Relaxed crystal structures

Na(NH3)BH4 (Cc), relaxed in r2SCAN:
{"group": "Cc", "cell": {"a": 6.744, "b": 7.157, "c": 8.236, "beta": 102.66}, "sites": [["Na", "4a", 0, 0.7938, 0], ["B", "4a", 0.8957, 0.0983, 0.1727], ["N", "4a", 0.9289, 0.479, 0.9089], ["H", "4a", 1.0494, 0.1935, 0.2152], ["H", "4a", 0.7579, 0.1703, 0.2262], ["H", "4a", 0.8495, 1.0928, 0.0213], ["H", "4a", 0.9249, 0.9412, 0.2317], ["H", "4a", 0.9604, 0.3652, 0.984], ["H", "4a", 1.0381, 0.4811, 0.8411], ["H", "4a", 0.7973, 0.45, 0.8259]]}

Na(NH3)BH4 (Cc), no spin, relaxed in r2SCAN:
{"group": "Cc", "cell": {"a": 7.501, "b": 7.532, "c": 7.782, "beta": 112.68}, "sites": [["Na", "4a", 0, 0.1656, 0], ["B", "4a", 0.3839, 0.3434, 0.118], ["N", "4a", 0.8899, 0.362, 0.1749], ["H", "4a", 0.4804, 0.2386, 0.0711], ["H", "4a", 0.4911, 0.4549, 0.2231], ["H", "4a", 0.3013, 0.2636, 0.2034], ["H", "4a", 0.2643, 0.4168, 0.9825], ["H", "4a", 0.9627, 0.3369, 0.3127], ["H", "4a", 0.9107, 0.493, 0.1577], ["H", "4a", 0.7486, 0.3452, 0.1544]]}

Na(NH3)BH4 (Cc), relaxed in r2SCAN:
{"group": "Cc", "cell": {"a": 7.498, "b": 7.53, "c": 7.78, "beta": 112.64}, "sites": [["Na", "4a", 0, 0.1657, 0], ["B", "4a", 0.3839, 0.3435, 0.118], ["N", "4a", 0.8896, 0.3623, 0.1747], ["H", "4a", 0.4803, 0.2388, 0.0706], ["H", "4a", 0.491, 0.4549, 0.2232], ["H", "4a", 0.3015, 0.2633, 0.2034], ["H", "4a", 0.2641, 0.417, 0.9828], ["H", "4a", 0.9626, 0.3371, 0.3124], ["H", "4a", 0.9106, 0.4934, 0.1575], ["H", "4a", 0.7484, 0.3456, 0.1545]]}
